Relaxed crystal structures

Hf4C3N (Pm-3m), relaxed in r2SCAN:
{"group": "Pm-3m", "cell": {"a": 4.612}, "sites": [["Hf", "1a", 0, 0, 0], ["Hf", "3c", 0, 0.5, 0.5], ["C", "3d", 0.5, 0, 0], ["N", "1b", 0.5, 0.5, 0.5]]}

Ti4C3N (R-3m), relaxed in r2SCAN:
{"group": "R-3m", "cell": {"a": 3.044, "c": 29.805}, "sites": [["Ti", "6c", 0, 0, 0.1254], ["Ti", "6c", 0, 0, 0.3759], ["C", "6c", 0, 0, 0.2513], ["C", "3b", 0, 0, 0.5], ["N", "3a", 0, 0, 0]]}

Ti4C3As (P63/mmc), relaxed in r2SCAN:
{"group": "P6_3/mmc", "cell": {"a": 3.136, "c": 21.913}, "sites": [["Ti", "4f", "1/3", "2/3", 0.0545], ["Ti", "4e", 0, 0, 0.1633], ["As", "2c", "1/3", "2/3", 0.25], ["C", "2a", 0, 0, 0], ["C", "4f", "2/3", "1/3", 0.1146]]}

Zr4C3N (Pm-3m), relaxed in r2SCAN:
{"group": "Pm-3m", "cell": {"a": 4.68}, "sites": [["Zr", "1a", 0, 0, 0], ["Zr", "3c", 0, 0.5, 0.5], ["C", "3d", 0.5, 0, 0], ["N", "1b", 0.5, 0.5, 0.5]]}

Zr4C3Bi (P63/mmc), relaxed in r2SCAN:
{"group": "P6_3/mmc", "cell": {"a": 3.4, "c": 25.333}, "sites": [["Zr", "4f", "1/3", "2/3", 0.0513], ["Zr", "4e", 0, 0, 0.1536], ["Bi", "2c", "1/3", "2/3", 0.25], ["C", "2a", 0, 0, 0], ["C", "4f", "2/3", "1/3", 0.1087]]}
